Relaxed surfaces of NbSe2 (P-6m2)

Miller indices refer to the conventional cell with roughly a = 3.4 Å, c = 25.2 Å. A slab's termination, or an adsorbate's site, needn't be the most stable one. Unless it was free, the lattice is the bulk crystal's, which may come from another functional.

A (0001) slab with N added as an adsorbate (1 N, 12 Nb and 24 Se atoms, net moment 4.1 μB), relaxed in RPBE with the first 27 atoms held:
37
Lattice="0 6.0173 0 -5.2112 3.0087 0 0 0 37.462" pbc="T T F"
Se -1.737 1.003 6.107
Se -3.474 4.012 6.107
Se 0 4.012 6.107
Nb 0 0 7.803
Nb -1.737 3.009 7.803
Nb -3.474 6.017 7.803
Se -1.737 1.003 9.493
Se -3.474 4.012 9.493
Se 0 4.012 9.493
Se 0 0 12.604
Se -1.737 3.009 12.604
Se -3.474 6.017 12.604
Nb -3.474 2.006 14.283
Nb 0 2.006 14.283
Nb -1.737 5.014 14.283
Se 0 0 15.962
Se -1.737 3.009 15.962
Se -3.474 6.017 15.962
Se -1.737 1.003 19.072
Se -3.474 4.012 19.072
Se 0 4.012 19.072
Nb 0 0 20.755
Nb -1.737 3.009 20.755
Nb -3.474 6.017 20.755
Se -1.737 1.003 22.426
Se -3.474 4.012 22.426
Se 0 4.012 22.426
Se -3.878 2.239 27.764
Se -0.421 2.268 27.764
Se -2.174 5.248 27.764
Nb -0.421 0.243 29.42
Nb -2.158 3.252 29.468
Nb -3.895 6.26 29.468
Se -3.818 2.204 31.248
Se -0.421 2.338 31.248
Se -2.235 5.213 31.248
N -0.421 0.243 31.524

A (0001) slab with N added as an adsorbate (1 N, 12 Nb and 24 Se atoms, net moment 3 μB), relaxed in RPBE with the first 27 atoms held:
37
Lattice="0 6.0173 0 -5.2112 3.0087 0 0 0 37.462" pbc="T T F"
Se -3.474 2.006 6.109
Se 0 2.006 6.109
Se -1.737 5.014 6.109
Nb 0 0 7.81
Nb -1.737 3.009 7.81
Nb -3.474 6.017 7.81
Se -3.474 2.006 9.496
Se 0 2.006 9.496
Se -1.737 5.014 9.496
Se -1.737 1.003 12.536
Se -3.474 4.012 12.536
Se 0 4.012 12.536
Nb 0 0 14.207
Nb -1.737 3.009 14.207
Nb -3.474 6.017 14.207
Se -1.737 1.003 15.89
Se -3.474 4.012 15.89
Se 0 4.012 15.89
Se 0 0 19
Se -1.737 3.009 19
Se -3.474 6.017 19
Nb -3.474 2.006 20.679
Nb 0 2.006 20.679
Nb -1.737 5.014 20.679
Se 0 0 22.358
Se -1.737 3.009 22.358
Se -3.474 6.017 22.358
Se -1.656 0.956 27.448
Se -0.081 3.965 27.448
Se -3.474 4.105 27.448
Nb -0.046 0.027 29.218
N -3.474 2.006 29.207
Nb -1.691 3.035 29.218
Nb -3.474 5.964 29.218
Se -1.66 0.958 30.989
Se -0.077 3.967 30.989
Se -3.474 4.101 30.989

A (0001) slab with S added as an adsorbate (12 Nb, 1 S and 24 Se atoms, net moment 10.5 μB), relaxed in r2SCAN with the first 18 atoms held:
37
Lattice="0 6.0173 0 -5.2112 3.0087 0 0 0 37.3782" pbc="T T F"
Se 0 0 5.894
Se -1.737 3.009 5.894
Se -3.474 6.017 5.894
Nb -3.474 2.006 7.568
Nb 0 2.006 7.568
Nb -1.737 5.014 7.568
Se 0 0 9.236
Se -1.737 3.009 9.236
Se -3.474 6.017 9.236
Se -1.737 1.003 12.597
Se -3.474 4.012 12.597
Se 0 4.012 12.597
Nb 0 0 14.266
Nb -1.737 3.009 14.266
Nb -3.474 6.017 14.266
Se -1.737 1.003 15.925
Se -3.474 4.012 15.925
Se 0 4.012 15.925
Se -3.474 2.015 19.257
Se 0 2.016 19.256
Se -1.737 5.024 19.257
Nb 0 0.011 20.925
Nb -1.738 3.018 20.925
Nb -3.473 6.027 20.925
Se -3.476 2.014 22.594
Se 0 2.017 22.594
Se -1.735 5.023 22.594
Se -1.737 1.059 25.851
Se -3.474 4.068 25.851
Se 0 4.068 26.006
Nb 0 0.149 27.549
Nb -1.817 3.018 27.55
Nb -3.394 6.027 27.55
Se 0 4.068 29.121
Se -1.737 1.059 29.257
Se -3.474 4.067 29.257
S 0 4.068 31.208

A (0001) slab with Cl added as an adsorbate (1 Cl, 12 Nb and 24 Se atoms, net moment 9.5 μB), relaxed in r2SCAN with the first 18 atoms held:
37
Lattice="0 6.0173 0 -5.2112 3.0087 0 0 0 37.3782" pbc="T T F"
Se 0 0 5.894
Se -1.737 3.009 5.894
Se -3.474 6.017 5.894
Nb -3.474 2.006 7.568
Nb 0 2.006 7.568
Nb -1.737 5.014 7.568
Se 0 0 9.236
Se -1.737 3.009 9.236
Se -3.474 6.017 9.236
Se -1.737 1.003 12.597
Se -3.474 4.012 12.597
Se 0 4.012 12.597
Nb 0 0 14.266
Nb -1.737 3.009 14.266
Nb -3.474 6.017 14.266
Se -1.737 1.003 15.925
Se -3.474 4.012 15.925
Se 0 4.012 15.925
Se -0.026 1.99 19.251
Se -1.765 4.998 19.25
Se -3.501 8.008 19.251
Nb -1.763 2.992 20.918
Nb -3.501 6.003 20.918
Nb -0.028 6.001 20.919
Se -0.024 1.988 22.588
Se -1.768 4.997 22.588
Se -3.501 8.011 22.588
Se -0.092 3.959 25.781
Se -1.829 6.967 25.781
Se -3.566 3.958 26
Nb -1.701 2.883 27.486
Nb -0.22 5.891 27.486
Nb -3.565 6.111 27.486
Se -3.566 3.959 28.92
Se -0.091 3.958 29.207
Se -1.829 6.968 29.207
Cl -3.565 3.959 31.123

A (0001) slab with Cl added as an adsorbate (1 Cl, 12 Nb and 24 Se atoms, net moment 9.5 μB), relaxed in r2SCAN with the first 18 atoms held:
37
Lattice="0 6.0173 0 -5.2112 3.0087 0 0 0 37.3782" pbc="T T F"
Se -1.737 1.003 5.856
Se -3.474 4.012 5.856
Se 0 4.012 5.856
Nb 0 0 7.531
Nb -1.737 3.009 7.531
Nb -3.474 6.017 7.531
Se -1.737 1.003 9.198
Se -3.474 4.012 9.198
Se 0 4.012 9.198
Se -3.474 2.006 12.548
Se 0 2.006 12.548
Se -1.737 5.014 12.548
Nb 0 0 14.211
Nb -1.737 3.009 14.211
Nb -3.474 6.017 14.211
Se -3.474 2.006 15.874
Se 0 2.006 15.874
Se -1.737 5.014 15.874
Se -3.485 4.007 19.205
Se -0.008 4.007 19.206
Se -1.746 7.013 19.205
Nb -1.746 3.003 20.867
Nb -3.483 6.012 20.873
Nb -0.009 6.013 20.873
Se -3.48 4.005 22.544
Se -0.012 4.005 22.543
Se -1.746 7.019 22.544
Se -3.479 6.015 25.763
Se -0.004 6.015 25.763
Se -1.742 3.006 25.981
Nb -5.089 4.938 27.469
Nb -1.742 5.158 27.469
Nb -3.606 7.947 27.469
Se -1.741 3.006 28.899
Se -3.479 6.015 29.189
Se -0.005 6.015 29.189
Cl -1.737 3.009 31.102

A (0001) slab (12 Nb and 24 Se atoms, net moment 10.6 μB), relaxed in r2SCAN with the first 18 atoms held:
36
Lattice="0 6.0173 0 -5.2112 3.0087 0 0 0 37.3782" pbc="T T F"
Se 0 0 5.894
Se -1.737 3.009 5.894
Se -3.474 6.017 5.894
Nb -3.474 2.006 7.568
Nb 0 2.006 7.568
Nb -1.737 5.014 7.568
Se 0 0 9.236
Se -1.737 3.009 9.236
Se -3.474 6.017 9.236
Se -1.737 1.003 12.597
Se -3.474 4.012 12.597
Se 0 4.012 12.597
Nb 0 0 14.266
Nb -1.737 3.009 14.266
Nb -3.474 6.017 14.266
Se -1.737 1.003 15.925
Se -3.474 4.012 15.925
Se 0 4.012 15.925
Se -3.469 2.009 19.255
Se -5.206 5.017 19.255
Se -1.732 5.018 19.255
Nb -5.206 3.012 20.924
Nb -1.732 3.012 20.924
Nb -3.469 6.02 20.924
Se -3.469 2.009 22.593
Se -5.206 5.018 22.593
Se -1.732 5.017 22.593
Se -3.478 4.009 25.919
Se -0.005 4.009 25.92
Se -1.742 7.018 25.92
Nb -1.741 3.006 27.585
Nb -3.479 6.015 27.585
Nb -0.005 6.015 27.585
Se -3.479 4.009 29.26
Se -0.005 4.009 29.259
Se -1.741 7.018 29.259

A (10-17) slab (20 Nb and 40 Se atoms, net moment 3.8 μB), relaxed in r2SCAN+rVV10 with the first 23 atoms held:
60
Lattice="3.4741 0 0 1.7371 33.2446 0 0 0 25.7879" pbc="T T F"
Nb 3.474 18.763 10.922
Se 1.737 20.684 11.198
Se 3.474 16.199 11.414
Nb 3.474 1.139 12.046
Se 1.737 28.18 12.151
Se 1.737 3.069 12.329
Nb 1.737 9.316 12.26
Se 3.474 23.697 12.368
Se 3.474 11.242 12.541
Se 1.737 31.828 12.545
Nb 1.737 25.621 12.648
Se 1.737 6.754 12.755
Nb 1.737 16.857 13.249
Se 3.474 18.778 13.526
Se 1.737 14.293 13.742
Nb 3.474 32.478 14.374
Se 3.474 26.274 14.479
Nb 3.474 7.41 14.588
Se 3.474 1.163 14.657
Se 1.737 21.791 14.696
Se 1.737 9.336 14.869
Se 3.474 29.922 14.873
Nb 3.474 23.715 14.976
Se 1.737 5.872 6.38
Se 3.476 14.072 6.6
Se 3.475 30.767 6.605
Se 3.47 21.53 7.44
Nb 3.474 4.717 7.673
Se 3.476 27.561 7.702
Se 3.472 2.271 7.85
Nb 1.739 12.902 7.878
Nb 1.739 29.524 7.995
Se 1.734 10.455 8.063
Nb 1.733 20.43 8.769
Se 1.737 17.992 9.035
Nb 1.735 2.992 9.749
Se 3.475 30.099 9.88
Nb 3.472 11.177 9.96
Se 1.737 25.595 10.023
Se 3.472 4.983 10.095
Se 1.737 0.45 10.242
Se 1.734 13.173 10.298
Nb 3.474 27.515 10.335
Se 3.474 8.629 10.454
Se 3.492 4.831 15.056
Nb 3.474 14.962 15.562
Se 1.737 16.88 15.869
Se 3.493 12.375 16.021
Nb 1.754 30.53 16.752
Nb 1.803 5.435 16.94
Se 1.737 24.486 16.861
Se 3.475 32.498 17.009
Nb 1.736 22.05 17.126
Se 3.489 7.403 17.219
Nb 1.798 12.964 17.907
Se 3.491 14.927 18.192
Se 3.459 29.313 18.163
Se 3.448 4.206 18.347
Se 3.473 20.948 18.452
Se 3.454 11.732 19.31

A (10-19) slab (24 Nb and 48 Se atoms, net moment 7.5 μB), relaxed in r2SCAN+rVV10 with the first 26 atoms held:
72
Lattice="3.4741 0 0 1.7371 37.348 0 0 0 26.8911" pbc="T T F"
Se 1.737 12.188 11.212
Nb 3.474 0.045 11.534
Se 1.737 34.794 11.711
Se 1.737 1.924 12.056
Nb 3.474 17.671 12.616
Se 1.737 24.567 12.594
Nb 1.737 8.131 12.766
Se 3.474 15.065 12.785
Se 1.737 5.528 12.938
Se 3.474 29.043 12.937
Se 1.737 19.542 13.129
Nb 3.474 26.441 13.111
Se 3.474 10.007 13.285
Nb 3.474 35.211 13.606
Se 3.474 32.613 13.783
Se 1.737 37.09 14.128
Nb 1.737 15.49 14.688
Se 3.474 22.386 14.666
Nb 3.474 5.95 14.838
Se 1.737 12.884 14.857
Se 3.474 3.346 15.01
Se 1.737 26.861 15.009
Se 3.474 17.361 15.202
Nb 1.737 24.26 15.183
Se 1.737 7.826 15.357
Nb 1.737 33.03 15.679
Se 1.738 5.394 6.472
Se 3.476 1.646 7.516
Nb 3.475 4.092 7.623
Se 3.47 13.426 7.604
Se 1.737 23.045 7.552
Se 1.717 32.29 7.733
Se 1.747 28.976 8.438
Se 3.475 19.288 8.593
Se 1.738 9.707 8.739
Nb 3.474 21.738 8.687
Nb 1.732 12.156 8.781
Nb 3.517 30.89 8.968
Nb 1.738 2.11 9.496
Se 3.474 36.881 9.671
Se 3.475 4.063 10.054
Se 3.473 26.745 10.508
Nb 1.737 19.761 10.567
Nb 3.475 10.223 10.708
Se 1.737 17.175 10.747
Se 3.474 7.642 10.899
Se 1.748 31.239 10.91
Nb 1.736 28.621 11.043
Se 3.474 21.715 11.119
Se 1.752 30.413 15.821
Se 3.474 34.902 16.21
Se 1.737 20.216 16.68
Nb 3.473 13.308 16.754
Nb 1.736 3.768 16.904
Se 3.49 10.688 16.877
Se 1.753 1.147 17.025
Se 3.474 24.758 17.049
Nb 3.475 22.174 17.226
Se 1.736 15.183 17.287
Se 3.473 5.643 17.439
Nb 3.531 30.774 17.764
Se 1.75 32.689 18.287
Nb 1.792 11.039 18.823
Nb 3.533 1.494 18.97
Se 1.712 29.377 19.005
Nb 1.736 20.197 19.11
Se 1.738 22.646 19.202
Se 3.489 12.951 19.356
Se 1.751 3.406 19.507
Se 3.453 9.641 20.059
Se 1.711 0.089 20.201
Se 3.473 18.891 20.247

A (1 0 -1 11) slab (24 Nb and 48 Se atoms, net moment 7.5 μB), relaxed in r2SCAN+rVV10 with the first 28 atoms held:
72
Lattice="3.4741 0 0 1.7371 41.916 0 0 0 25.8552" pbc="T T F"
Se 1.737 31.032 10.904
Se 3.474 4.497 11.083
Se 1.737 41.33 11.08
Nb 3.474 7.107 11.172
Se 1.737 13.971 11.832
Se 1.737 8.918 11.868
Se 1.737 24.236 11.965
Nb 1.737 26.839 12.046
Se 1.737 34.532 12.138
Nb 1.737 37.139 12.224
Nb 3.474 15.785 12.532
Se 3.474 18.391 12.616
Se 3.474 28.657 12.751
Se 1.737 2.122 12.929
Se 3.474 38.955 12.926
Nb 1.737 4.732 13.018
Se 3.474 6.543 13.715
Se 3.474 11.596 13.679
Se 3.474 21.86 13.811
Nb 3.474 24.463 13.892
Se 3.474 32.156 13.984
Nb 3.474 34.764 14.071
Nb 1.737 13.41 14.378
Se 1.737 16.016 14.463
Se 1.737 26.281 14.597
Se 1.737 36.579 14.773
Se 1.737 41.662 14.775
Nb 3.474 2.356 14.865
Se 1.737 12.997 6.7
Se 3.474 9.148 7.334
Se 3.477 32.609 7.427
Se 1.737 1.006 7.617
Nb 3.474 11.576 7.686
Se 1.748 22.149 7.777
Se 1.731 18.78 8.135
Se 1.737 28.802 8.204
Se 1.737 39.106 8.38
Nb 1.741 31.233 8.482
Nb 1.737 41.538 8.659
Nb 3.446 20.63 8.858
Se 1.737 6.82 9.262
Nb 1.737 9.415 9.343
Se 3.474 16.347 9.97
Se 3.474 11.294 10.102
Se 3.474 26.522 10.144
Nb 3.474 29.11 10.214
Se 3.474 36.824 10.32
Nb 3.474 39.412 10.391
Nb 1.737 18.161 10.69
Se 1.729 20.777 10.825
Se 1.737 9.233 15.462
Se 1.737 4.172 15.574
Se 1.752 19.467 15.591
Nb 1.737 22.086 15.737
Se 1.753 29.758 15.753
Nb 1.737 32.376 15.911
Nb 3.474 11.121 16.206
Se 3.474 13.713 16.285
Se 3.474 23.897 16.454
Se 3.474 34.186 16.627
Nb 3.474 41.842 16.743
Se 3.474 1.785 17.431
Nb 3.53 19.607 17.559
Nb 3.532 29.894 17.723
Nb 1.737 8.968 17.88
Se 1.737 40.351 17.854
Se 1.737 11.397 18.217
Se 1.749 21.453 18.289
Se 1.75 31.738 18.46
Se 1.712 18.078 18.635
Se 1.712 28.364 18.794
Se 3.474 7.555 18.876

A (1 0 -1 10) slab (24 Nb and 48 Se atoms, net moment 7.5 μB), relaxed in r2SCAN+rVV10 with the first 24 atoms held:
72
Lattice="3.4741 0 0 0 39.5836 0 0 0 25.859" pbc="T T F"
Se 1.737 0.413 11.336
Nb 1.737 3.022 11.3
Nb 0 12.557 11.65
Se 1.737 29.704 11.643
Nb 1.737 32.308 11.602
Se 0 9.946 11.682
Se 0 4.868 11.917
Se 1.737 19.444 11.989
Se 0 34.157 12.222
Se 1.737 14.399 12.261
Nb 0 21.289 12.604
Se 0 23.896 12.566
Nb 0 0.735 13.255
Se 0 37.71 13.291
Se 1.737 7.659 13.637
Nb 1.737 10.27 13.605
Se 0 27.417 13.598
Nb 0 30.021 13.557
Se 1.737 2.581 13.872
Se 0 17.158 13.944
Se 0 12.112 14.216
Se 1.737 31.87 14.177
Se 1.737 21.609 14.521
Nb 1.737 19.002 14.559
Se 0.001 8.672 6.553
Se 0.002 37.933 6.838
Se 1.735 18.19 6.878
Se 1.736 4.858 7.373
Se 1.758 27.414 7.543
Nb 1.738 7.297 7.61
Se 0.002 14.383 7.718
Se 1.74 34.135 7.675
Nb 3.472 16.825 7.941
Nb 1.739 36.572 7.914
Se 1.727 24.067 8.07
Nb 3.433 25.95 8.7
Se 0 2.625 9.408
Nb 3.473 5.216 9.373
Nb 1.738 14.751 9.713
Se 0 31.904 9.714
Nb 0.001 34.49 9.675
Se 1.737 12.159 9.757
Se 1.736 7.138 10.035
Se 0 21.729 10.02
Se 1.738 36.409 10.341
Se 0.001 16.673 10.368
Nb 1.738 23.574 10.653
Se 1.726 26.195 10.658
Se 1.753 35.405 15.181
Nb 1.736 38.028 15.206
Se 0.017 5.36 15.539
Se 1.752 25.112 15.501
Nb 1.736 27.735 15.511
Nb 3.474 7.984 15.554
Se 3.473 0.288 15.837
Se 1.737 14.886 15.841
Se 3.473 29.578 16.141
Se 1.737 9.827 16.185
Se 0 19.403 16.448
Nb 0 16.813 16.489
Nb 0.058 35.643 17.142
Nb 1.794 5.607 17.5
Nb 0.056 25.354 17.46
Se 1.751 37.523 17.784
Se 0.016 7.489 18.134
Se 1.75 27.236 18.094
Nb 1.737 14.74 18.268
Se 1.712 34.171 18.293
Se 1.738 17.18 18.487
Se 1.712 23.885 18.617
Se 3.456 4.145 18.66
Se 0 13.376 19.334

A (10-18) slab (20 Nb and 40 Se atoms, net moment 3.8 μB), relaxed in r2SCAN+rVV10 with the first 24 atoms held:
60
Lattice="3.4741 0 0 0 35.2276 0 0 0 25.4562" pbc="T T F"
Se 1.737 20.992 10.646
Se 0 25.48 10.725
Nb 0 31.678 11.03
Nb 0 14.11 11.073
Nb 0 22.894 11.051
Se 0 11.518 11.395
Se 0 29.094 11.36
Se 1.737 33.584 11.44
Se 1.737 16.008 11.476
Nb 1.737 4.595 11.784
Se 1.737 2.006 12.108
Se 0 6.498 12.191
Se 0 18.937 12.843
Se 1.737 23.425 12.922
Nb 1.737 20.838 13.248
Nb 1.737 29.622 13.227
Nb 1.737 12.054 13.27
Se 1.737 9.462 13.592
Se 1.737 27.039 13.557
Se 0 31.528 13.637
Se 0 13.952 13.672
Nb 0 2.539 13.981
Se 0 35.178 14.305
Se 1.737 4.442 14.388
Se 3.471 9.69 6.443
Se 3.472 26.315 7.486
Nb 1.734 8.44 7.646
Se 1.736 5.989 7.677
Se 0.014 34.662 7.742
Se 0.006 17.103 7.784
Se 0 23.058 8.421
Nb 1.74 25.003 8.812
Nb 1.743 15.915 9.035
Nb 1.75 33.477 8.999
Se 1.738 13.465 9.14
Se 1.738 31.03 9.098
Nb 3.473 6.573 9.62
Se 0 3.999 9.945
Se 1.736 8.553 10.074
Se 1.736 16.852 14.966
Se 0 21.397 15.096
Nb 3.473 18.823 15.424
Nb 3.473 27.575 15.413
Nb 3.474 10.008 15.451
Se 0.019 7.394 15.728
Se 0.013 24.961 15.681
Se 1.736 29.467 15.849
Se 1.737 11.901 15.887
Nb 1.774 0.438 16.223
Se 0.003 2.384 16.611
Nb 1.732 16.971 17.4
Se 1.736 19.425 17.361
Nb 1.789 25.398 17.603
Se 3.443 34.361 17.554
Nb 1.8 7.848 17.651
Se 0.01 27.336 18.036
Se 0.016 9.787 18.074
Se 3.469 15.737 18.608
Se 3.447 24.051 18.901
Se 3.45 6.518 18.962
